Relaxed point defects in SrBe2N2 (I4/mcm)

Each is one defect in a periodic cell, named by the atoms that it adds and removes. Nearby atoms may have rearranged, and its site needn't be the most stable one. Unless it was free, the lattice is the bulk crystal's, which may come from another functional.

One N vacancy (Be32N31Sr16, net moment 0.9 μB), relaxed in r2SCAN+rVV10:
79
Lattice="5.5931 5.5931 -7.5069 5.5931 5.5931 7.5069 5.5931 -5.5931 7.5069" pbc="T T T"
Sr 5.6 5.589 -5.63
Be 4.884 3.505 -3.786
N 6.531 3.735 -3.753
Be 7.676 4.88 -3.753
N 7.445 6.529 -3.76
Sr 2.833 2.76 -1.936
Sr 8.385 2.803 -1.877
Be 2.107 0.718 0
Be 7.686 0.718 0
N 3.747 0.926 0
N 9.351 0.962 0
N 6.532 1.861 0
Be 4.881 2.078 0
Be 10.502 2.113 0
Be 6.297 3.504 0
N 4.619 3.728 0
N 10.3 3.786 0
N 7.453 4.644 0
Be 9.107 4.903 0
Be 7.667 6.299 0
N 9.316 6.544 0
Be 10.468 7.678 0
N 10.25 9.328 0
Sr 5.596 -0.012 1.868
Sr 2.833 2.76 1.936
Sr 8.385 2.803 1.877
Sr 11.15 5.629 1.936
N 6.526 -1.864 3.74
N 9.33 -0.947 3.696
Be 9.091 0.701 3.713
N 7.443 0.94 3.696
N 10.239 1.849 3.739
Be 6.301 2.087 3.721
N 9.325 4.648 3.747
Be 13.269 4.88 3.748
Be 4.88 -2.094 3.752
N 3.732 -0.945 3.76
Be 7.676 -0.713 3.759
Be 3.498 0.702 3.753
N 4.649 1.852 3.753
Be 11.888 2.084 3.755
Be 4.884 3.505 3.786
Be 10.473 3.499 3.755
N 6.531 3.735 3.753
N 12.119 3.73 3.767
Be 7.676 4.88 3.753
Be 9.092 6.295 3.753
N 7.445 6.529 3.76
N 13.036 6.534 3.811
N 10.242 7.445 3.753
Be 11.894 7.68 3.786
Sr 5.557 0.036 5.571
Sr 11.16 -0.003 5.617
Sr 8.386 2.771 5.617
Sr 13.971 2.8 5.639
Sr 5.6 5.589 5.63
Sr 11.189 5.581 5.639
N 6.582 -3.682 7.507
Be 6.313 -2.077 7.507
Be 9.127 -0.691 7.507
Be 7.698 0.738 7.507
N 9.32 0.931 7.507
N 6.525 1.823 7.507
N 12.116 1.849 7.507
Be 10.475 2.085 7.507
Be 6.3 3.5 7.507
Be 11.892 3.503 7.507
N 10.239 3.727 7.507
N 7.44 4.656 7.507
N 13.047 4.658 7.507
Be 9.095 4.871 7.507
Be 14.7 4.89 7.507
Sr 11.16 -0.003 9.397
Sr 8.386 2.771 9.397
Sr 13.971 2.8 9.375
N 9.33 -0.947 11.318
Be 9.091 0.701 11.301
N 10.239 1.849 11.275
Be 11.888 2.084 11.259
